Relaxed structures: Pm-3m LaAlO3(110) on F-43m TaRuSb(110)

4 cells of LaAlO3(110) on 3 of TaRuSb(110), with [001] along [1-1-2]; the film is strained by −0.4% and −0.4% in the plane and +0.3% along its normal. The learned potential PET-MAD placed the film on the substrate, for up to three pairs of terminations. DFT then relaxed up to 6 Å on each side of the interface, with the rest of the substrate held and the rest of the film rigid, and the same atoms of each slab alone.

The interface (28 Al, 28 La, 84 O, 33 Ru, 33 Sb and 33 Ta atoms), relaxed in r2SCAN+rVV10:
239
Lattice="4.342 6.1405 0 -8.684 6.1405 0 0 0 56" pbc="T T F"
Sb 0.003 2.966 7.035
Sb -4.339 9.106 7.035
Sb 0.003 9.106 7.035
Ru -6.508 4.646 7.346
Ru -2.166 4.646 7.346
Ru 2.176 4.646 7.346
Ta -8.682 6.138 7.347
Ta -4.34 6.138 7.347
Ta 0.002 6.138 7.347
Ta -2.169 3.086 9.317
Ta 2.173 3.086 9.317
Ta -2.169 9.227 9.317
Ru 0 1.496 9.387
Sb -6.513 6.159 9.442
Sb -2.171 6.159 9.442
Sb 2.171 6.159 9.442
Ru -4.342 7.636 9.387
Ru 0 7.636 9.387
Sb 0 3.068 11.53
Sb -4.342 9.208 11.53
Sb 0 9.208 11.53
Ru -6.513 4.607 11.564
Ru -2.171 4.607 11.564
Ru 2.171 4.607 11.564
Ta -4.34 6.13 11.576
Ta 0.002 6.13 11.576
Ta -4.34 12.27 11.576
Ru 0 1.535 13.714
Ta -2.171 3.07 13.714
Ta 2.171 3.07 13.714
Sb -6.513 6.141 13.714
Sb -2.171 6.141 13.714
Sb 2.171 6.141 13.714
Ru -4.342 7.676 13.714
Ru 0 7.676 13.714
Ta -2.171 9.211 13.714
Ta 0 0 15.885
Sb -4.342 3.07 15.885
Sb 0 3.07 15.885
Ru -6.513 4.605 15.885
Ru -2.171 4.605 15.885
Ru 2.171 4.605 15.885
Ta -4.342 6.141 15.885
Ta 0 6.141 15.885
Sb -4.342 9.211 15.885
Ru 0 1.535 18.056
Ta -2.171 3.07 18.056
Ta 2.171 3.07 18.056
Sb -6.513 6.141 18.056
Sb -2.171 6.141 18.056
Sb 2.171 6.141 18.056
Ru -4.342 7.676 18.056
Ru 0 7.676 18.056
Ta -2.171 9.211 18.056
Ta 0 0 20.227
Sb -4.342 3.07 20.227
Sb 0 3.07 20.227
Ru -6.513 4.605 20.227
Ru -2.171 4.605 20.227
Ru 2.171 4.605 20.227
Ta -4.342 6.141 20.227
Ta 0 6.141 20.227
Sb -4.342 9.211 20.227
Ru 0 1.535 22.398
Ta -2.171 3.07 22.398
Ta 2.171 3.07 22.398
Sb -6.513 6.141 22.398
Sb -2.171 6.141 22.398
Sb 2.171 6.141 22.398
Ru -4.342 7.676 22.398
Ru 0 7.676 22.398
Ta -2.171 9.211 22.398
Sb -4.34 3.069 24.549
Ru -2.18 10.749 24.534
Ta -0.02 0.014 24.584
Sb 0.03 3.074 24.578
Ru -2.168 4.597 24.553
Ru 2.184 4.619 24.615
Ta 0.017 6.126 24.562
Ta -4.338 6.152 24.573
Sb -4.371 9.216 24.562
Sb -6.521 6.179 26.643
Ta -2.133 3.068 26.711
Sb -2.168 6.16 26.693
Ru 0.026 7.612 26.662
Ta -2.23 9.204 26.666
Ru 0.032 1.568 26.771
Sb 2.202 6.139 26.841
Ru -4.384 7.722 26.769
Ta 2.186 3.133 26.888
Sb -0.001 9.206 28.627
Ru -2.187 10.615 28.626
Ru -2.258 4.661 28.836
Ta -4.378 5.978 28.776
Ta -8.509 6.136 28.916
Sb -0.04 3.126 28.983
Ta -0.086 6.109 28.993
Ru 2.239 4.814 29.148
Sb -4.365 9.188 29.133
O -4.909 5.769 30.587
O -7.539 6.698 30.57
O -0.587 6.936 30.684
O -2.825 3.951 30.857
La -2.715 6.071 31.82
La 1.497 3.051 31.86
Al -6.148 6.14 31.857
La -0.545 9.255 31.851
O -2.678 10.559 31.909
Al -1.76 3.124 32.022
Al 0.463 6.161 31.991
O 1.655 7.628 32.02
Al -3.909 9.189 32.02
O -0.611 4.611 32.092
La 3.625 6.162 32.066
O -5.193 7.843 32.074
O -0.528 2.279 33.13
O 1.555 5.316 33.231
O -4.911 5.39 33.196
O -2.822 8.31 33.162
O -4.917 10.111 33.214
O -7.207 6.747 33.278
O -0.564 6.953 33.307
O -2.78 3.748 33.403
Al 0.466 1.519 34.594
O 1.604 3.009 34.554
Al -3.893 4.609 34.603
La -0.631 4.614 34.617
Al 2.62 4.587 34.609
O -2.752 6.097 34.637
La -4.982 7.622 34.578
Al -1.721 7.661 34.583
La 1.508 7.684 34.641
O -0.706 9.248 34.599
La -2.77 10.731 34.595
O 3.629 6.19 34.667
O -0.63 2.355 35.892
O 1.503 5.322 35.934
O -4.99 5.399 35.915
O -2.833 8.424 35.906
O -4.968 9.982 35.926
O -2.864 3.823 35.994
O -7.17 6.897 35.95
O -0.621 6.932 35.955
Al -1.72 3.059 37.279
La 1.536 3.061 37.279
O -0.635 4.595 37.279
Al -6.062 6.129 37.279
La -2.806 6.131 37.279
Al 0.451 6.129 37.279
La 3.707 6.131 37.279
O -4.977 7.666 37.279
O 1.536 7.666 37.279
Al -3.891 9.2 37.279
La -0.635 9.201 37.279
O -2.806 10.736 37.279
O -0.635 2.293 38.618
O -2.805 3.827 38.617
O -4.977 5.363 38.618
O 1.536 5.363 38.618
O -7.147 6.897 38.617
O -0.634 6.897 38.617
O -2.806 8.433 38.618
O -4.976 9.967 38.617
Al 0.451 1.524 39.956
O 1.536 3.06 39.956
Al -3.891 4.594 39.956
La -0.635 4.596 39.957
Al 2.622 4.594 39.956
O -2.806 6.131 39.956
O 3.707 6.131 39.956
La -4.977 7.666 39.957
Al -1.72 7.665 39.956
La 1.536 7.666 39.957
O -0.635 9.201 39.956
La -2.806 10.736 39.957
O -0.634 2.291 41.295
O -2.806 3.828 41.296
O -4.976 5.362 41.295
O 1.537 5.362 41.295
O -7.148 6.898 41.296
O -0.635 6.898 41.296
O -2.805 8.432 41.295
O -4.977 9.968 41.296
Al -1.72 3.059 42.634
La 1.536 3.061 42.634
O -0.635 4.595 42.634
Al -6.062 6.129 42.634
La -2.806 6.131 42.634
Al 0.451 6.129 42.634
La 3.707 6.131 42.634
O -4.977 7.666 42.634
O 1.536 7.666 42.634
Al -3.891 9.2 42.634
La -0.635 9.201 42.634
O -2.806 10.736 42.634
O -2.853 3.859 43.907
O -7.195 6.93 43.907
O -0.682 6.93 43.907
O -5.024 10 43.907
O -0.67 2.318 44.015
O -5.012 5.388 44.015
O 1.501 5.388 44.015
O -2.841 8.459 44.015
Al 0.446 1.528 45.313
O 1.518 3.072 45.311
Al -3.896 4.598 45.313
La -0.613 4.585 45.29
Al 2.617 4.598 45.313
O -2.824 6.143 45.311
O 3.689 6.143 45.311
La -4.955 7.655 45.29
Al -1.725 7.668 45.313
La 1.558 7.655 45.29
O -0.653 9.213 45.311
La -2.784 10.726 45.29
O -2.725 3.77 46.482
O -7.067 6.84 46.482
O -0.554 6.84 46.482
O -4.896 9.911 46.482
O -0.598 2.265 46.781
O -4.94 5.336 46.781
O 1.574 5.336 46.781
O -2.769 8.406 46.781
Al -1.849 3.152 47.932
Al -6.191 6.222 47.932
Al 0.322 6.222 47.932
Al -4.02 9.292 47.932
La 1.585 3.029 48.039
La -2.757 6.099 48.039
La 3.756 6.099 48.039
La -0.586 9.17 48.039
O -0.518 4.514 48.113
O -4.86 7.584 48.113
O 1.653 7.584 48.113
O -2.689 10.654 48.113
O -3.071 4.014 49.01
O -7.413 7.084 49.01
O -0.9 7.084 49.01
O -5.242 10.154 49.01

The strained slab of Pm-3m LaAlO3(110) alone (28 Al, 28 La and 84 O atoms), relaxed in r2SCAN+rVV10:
140
Lattice="4.342 6.1405 0 -8.684 6.1405 0 0 0 32" pbc="T T F"
O -3.055 4.021 6.942
O -7.397 7.091 6.942
O -0.884 7.091 6.942
O -5.226 10.162 6.942
O -0.515 4.527 7.845
O -4.857 7.598 7.846
O 1.657 7.598 7.845
O -2.685 10.668 7.844
La 1.578 3.047 7.883
La -2.764 6.118 7.883
La 3.749 6.118 7.882
La -0.593 9.188 7.883
Al -1.846 3.166 8.017
Al -6.188 6.236 8.017
Al 0.326 6.236 8.017
Al -4.016 9.306 8.017
O -0.584 2.274 9.146
O -4.926 5.344 9.146
O 1.587 5.344 9.146
O -2.755 8.415 9.146
O -2.709 3.776 9.472
O -7.052 6.846 9.472
O -0.538 6.847 9.472
O -4.879 9.918 9.472
Al 0.453 1.541 10.63
O 1.522 3.088 10.627
Al -3.889 4.611 10.63
Al 2.624 4.611 10.63
O -2.821 6.158 10.627
O 3.692 6.159 10.628
Al -1.718 7.681 10.63
O -0.65 9.229 10.627
La -0.612 4.596 10.656
La -4.954 7.666 10.655
La 1.56 7.666 10.655
La -2.783 10.736 10.656
O -0.673 2.337 11.923
O -5.015 5.407 11.923
O 1.498 5.406 11.923
O -2.844 8.477 11.923
O -2.854 3.879 12.046
O -7.196 6.949 12.046
O -0.683 6.949 12.046
O -5.025 10.019 12.046
Al -1.717 3.074 13.321
La 1.54 3.075 13.322
O -0.632 4.61 13.321
Al -6.059 6.144 13.321
La -2.803 6.145 13.322
Al 0.454 6.144 13.321
La 3.711 6.145 13.322
O -4.974 7.68 13.321
O 1.539 7.68 13.321
Al -3.888 9.214 13.321
La -0.631 9.216 13.322
O -2.803 10.751 13.321
O -0.631 2.307 14.661
O -2.802 3.841 14.66
O -4.973 5.378 14.661
O 1.54 5.378 14.661
O -7.144 6.912 14.66
O -0.631 6.912 14.66
O -2.803 8.448 14.661
O -4.973 9.982 14.66
Al 0.454 1.539 15.999
O 1.539 3.075 15.999
Al -3.888 4.609 15.999
La -0.632 4.61 15.999
Al 2.625 4.609 15.999
O -2.803 6.145 15.999
O 3.71 6.145 15.999
La -4.974 7.681 15.999
Al -1.717 7.679 15.999
La 1.54 7.681 15.999
O -0.632 9.216 15.999
La -2.803 10.751 15.999
O -0.631 2.306 17.337
O -2.803 3.842 17.339
O -4.973 5.376 17.337
O 1.54 5.376 17.337
O -7.145 6.913 17.339
O -0.631 6.913 17.339
O -2.802 8.447 17.337
O -4.973 9.983 17.339
Al -1.717 3.074 18.676
La 1.54 3.075 18.677
O -0.632 4.61 18.676
Al -6.059 6.144 18.676
La -2.803 6.145 18.677
Al 0.454 6.144 18.676
La 3.711 6.145 18.677
O -4.974 7.68 18.676
O 1.539 7.68 18.676
Al -3.888 9.214 18.676
La -0.631 9.216 18.677
O -2.803 10.751 18.676
O -2.85 3.874 19.949
O -7.192 6.944 19.949
O -0.679 6.944 19.949
O -5.021 10.015 19.949
O -0.667 2.333 20.057
O -5.009 5.403 20.057
O 1.504 5.403 20.057
O -2.838 8.473 20.057
La -0.61 4.6 21.332
La -4.952 7.67 21.332
La 1.561 7.67 21.332
La -2.781 10.74 21.332
Al 0.449 1.543 21.356
O 1.521 3.087 21.354
Al -3.893 4.613 21.356
Al 2.62 4.613 21.356
O -2.821 6.157 21.354
O 3.692 6.157 21.354
Al -1.722 7.683 21.356
O -0.65 9.227 21.354
O -2.721 3.785 22.525
O -7.063 6.855 22.525
O -0.55 6.855 22.525
O -4.892 9.925 22.525
O -0.594 2.28 22.823
O -4.936 5.35 22.823
O 1.577 5.35 22.823
O -2.765 8.421 22.823
Al -1.845 3.166 23.974
Al -6.187 6.237 23.974
Al 0.326 6.237 23.974
Al -4.016 9.307 23.974
La 1.588 3.044 24.082
La -2.754 6.114 24.082
La 3.759 6.114 24.082
La -0.583 9.184 24.082
O -0.515 4.528 24.156
O -4.857 7.599 24.156
O 1.656 7.599 24.156
O -2.686 10.669 24.156
O -3.068 4.028 25.052
O -7.41 7.098 25.052
O -0.897 7.098 25.052
O -5.239 10.169 25.052
